Relaxed structures from a DFT study of the reaction H* + H* → H2(g) (recombinative desorption) at the two atoms of one dimer (In-H and P-H) on otherwise clean InP(001)-2×4 with mixed dimers

They can include metastable forms and reference structures, such as a clean host or a free molecule. Learned potentials proposed many of the starting structures, and made any amorphous part.

A slab (H26In50P50), relaxed in r2SCAN+rVV10 with the first 56 atoms held:
126
Lattice="16.6476 0 0 0 16.6476 0 0 0 25" pbc="T T F"
H 0.994 0 6
H 3.168 0 6
H 7.33 0 6
H 9.317 0 6
H 11.492 0 6
H 15.654 0 6
H 3.168 4.162 6
H 5.155 4.162 6
H 7.33 4.162 6
H 11.492 4.162 6
H 13.479 4.162 6
H 15.654 4.162 6
H 0.994 8.324 6
H 3.168 8.324 6
H 7.33 8.324 6
H 9.317 8.324 6
H 11.492 8.324 6
H 15.654 8.324 6
H 3.168 12.486 6
H 5.155 12.486 6
H 7.33 12.486 6
H 11.492 12.486 6
H 13.479 12.486 6
H 15.654 12.486 6
P 2.081 0 6.929
P 6.243 0 6.929
P 10.405 0 6.929
P 14.567 0 6.929
P 2.081 4.162 6.929
P 6.243 4.162 6.929
P 10.405 4.162 6.929
P 14.567 4.162 6.929
P 2.081 8.324 6.929
P 6.243 8.324 6.929
P 10.405 8.324 6.929
P 14.567 8.324 6.929
P 2.081 12.486 6.929
P 6.243 12.486 6.929
P 10.405 12.486 6.929
P 14.567 12.486 6.929
In 2.081 2.081 8.4
In 6.243 2.081 8.4
In 10.405 2.081 8.4
In 14.567 2.081 8.4
In 2.081 6.243 8.4
In 6.243 6.243 8.4
In 10.405 6.243 8.4
In 14.567 6.243 8.4
In 2.081 10.405 8.4
In 6.243 10.405 8.4
In 10.405 10.405 8.4
In 14.567 10.405 8.4
In 2.081 14.567 8.4
In 6.243 14.567 8.4
In 10.405 14.567 8.4
In 14.567 14.567 8.4
P 4.173 2.076 9.849
P 12.514 2.073 9.848
P 8.342 6.195 9.83
P 8.342 14.519 9.833
P 0.023 2.122 9.931
P 8.343 2.141 9.865
P 0.023 6.203 9.947
P 4.171 6.247 9.853
P 12.516 6.251 9.853
P 0.022 10.43 9.928
P 4.173 10.387 9.854
P 12.515 10.383 9.855
P 8.343 10.466 9.867
P 0.023 14.535 9.943
P 4.171 14.579 9.858
P 12.516 14.586 9.859
In 8.376 8.312 11.239
In 8.377 16.637 11.239
In 4.223 0.014 11.303
In 12.642 0.018 11.31
In 4.206 4.156 11.333
In 12.515 4.157 11.325
In 4.221 8.315 11.307
In 12.639 8.315 11.312
In 4.216 12.478 11.318
In 12.501 12.48 11.309
In 0.049 0.014 11.417
In 8.411 4.194 11.391
In 0.049 8.325 11.426
In 8.41 12.517 11.39
In 0.091 4.153 11.523
In 0.091 12.471 11.482
P 6.319 8.23 12.703
P 10.484 8.233 12.652
P 6.317 16.584 12.712
P 10.49 16.59 12.658
P 6.316 4.223 12.829
P 6.316 12.551 12.829
P 2.179 0.063 12.93
P 10.457 4.225 12.872
P 2.182 8.317 12.937
P 14.565 12.445 12.932
P 10.454 12.552 12.871
P 14.627 0.06 12.991
P 2.219 4.132 13.016
P 14.549 4.129 12.956
P 14.623 8.315 12.996
P 2.199 12.447 12.994
In 3.22 14.607 13.945
In 13.56 14.586 13.945
In 3.337 6.249 14.03
In 13.45 6.227 14.029
In 3.349 10.35 14.05
In 13.435 10.368 14.05
In 3.437 2.07 14.117
In 13.346 2.086 14.118
In 6.29 10.34 14.111
In 10.491 10.317 14.104
In 6.461 2.039 14.166
In 10.317 2.014 14.159
In 6.034 14.605 14.449
In 10.743 14.642 14.435
In 6.23 6.286 14.468
In 10.557 6.319 14.459
P 8.39 9.727 15.521
In 8.382 15.794 15.475
P 8.391 1.68 15.819
In 8.393 7.081 16.112
H 8.406 10.524 16.692
H 8.396 7.043 17.842
